Relaxed structures from a DFT study of gaseous Ru(EtCp)Et(CO)2; name: dicarbonyl(ethyl)(ethylcyclopentadienyl)ruthenium

They can include metastable forms and fragments. An ion may have rearranged or come apart. Learned potentials proposed many of the starting structures.

The neutral form of Ru(EtCp)Et(CO)2 (11 C, 14 H, 2 O and 1 Ru atoms, singlet), relaxed in ωB97X-D3(BJ):
28
pbc="F F F"
Ru -0.94 0.215 -0.521
C 0.603 0.956 0.943
C -0.23 0.019 1.617
C 0.191 -1.251 2.311
C 1.308 -2.018 1.607
C -1.565 0.57 1.622
C -1.539 1.815 0.947
C -0.193 2.057 0.506
H 1.669 0.834 0.755
H -0.695 -1.898 2.419
H 0.506 -0.993 3.337
H 0.995 -2.329 0.598
H 2.218 -1.406 1.502
H 1.58 -2.92 2.176
H -2.437 0.103 2.078
H -2.392 2.472 0.784
H 0.165 2.941 -0.019
C 1.373 0.977 -2.418
C 0.663 -0.251 -1.85
H 0.692 1.605 -3.016
H 1.789 1.62 -1.625
H 2.214 0.689 -3.075
H 1.38 -0.867 -1.282
H 0.319 -0.882 -2.685
C -1.844 0.837 -2.027
O -2.391 1.24 -2.952
C -1.542 -1.526 -0.798
O -1.898 -2.608 -0.934

The cation of Ru(EtCp)Et(CO)2 (11 C, 14 H, 2 O and 1 Ru atoms, charge +1, doublet), relaxed in ωB97X-D3(BJ):
28
pbc="F F F"
Ru -0.868 0.075 -0.51
C 0.573 0.977 0.926
C -0.207 0.008 1.649
C 0.311 -1.195 2.388
C 1.381 -1.984 1.635
C -1.569 0.46 1.611
C -1.634 1.658 0.855
C -0.294 1.987 0.43
H 1.652 0.937 0.779
H -0.541 -1.846 2.641
H 0.716 -0.836 3.349
H 0.982 -2.401 0.695
H 2.257 -1.362 1.392
H 1.738 -2.826 2.245
H -2.416 -0.053 2.069
H -2.532 2.245 0.659
H 0.001 2.871 -0.136
C 1.533 1.01 -2.357
C 0.617 -0.144 -2.015
H 0.991 1.802 -2.899
H 2.009 1.461 -1.475
H 2.338 0.662 -3.027
H 1.108 -0.925 -1.393
H 0.212 -0.615 -2.92
C -1.744 0.818 -2.032
O -2.241 1.297 -2.93
C -1.878 -1.571 -0.762
O -2.496 -2.512 -0.867

The anion of Ru(EtCp)Et(CO)2 (11 C, 14 H, 2 O and 1 Ru atoms, charge -1, doublet), relaxed in ωB97X-D3(BJ):
28
pbc="F F F"
Ru -0.479 0.104 -0.729
C 0.96 0.961 0.931
C -0.053 0.224 1.611
C 0.181 -1.031 2.408
C -1.076 -1.87 2.631
C -1.298 0.86 1.334
C -1.045 2.032 0.544
C 0.341 2.074 0.274
H 2.022 0.715 0.918
H 0.633 -0.77 3.383
H 0.925 -1.639 1.864
H -1.834 -1.318 3.213
H -1.523 -2.143 1.662
H -0.842 -2.797 3.18
H -2.273 0.544 1.704
H -1.796 2.728 0.171
H 0.85 2.815 -0.343
C 2.1 0.472 -2.357
C 0.577 0.48 -2.529
H 2.436 1.24 -1.638
H 2.451 -0.501 -1.972
H 2.635 0.664 -3.31
H 0.312 -0.253 -3.312
H 0.262 1.467 -2.92
C -1.929 -0.22 -1.76
O -2.847 -0.433 -2.45
C 0.154 -1.72 -0.911
O 0.155 -2.688 -1.596
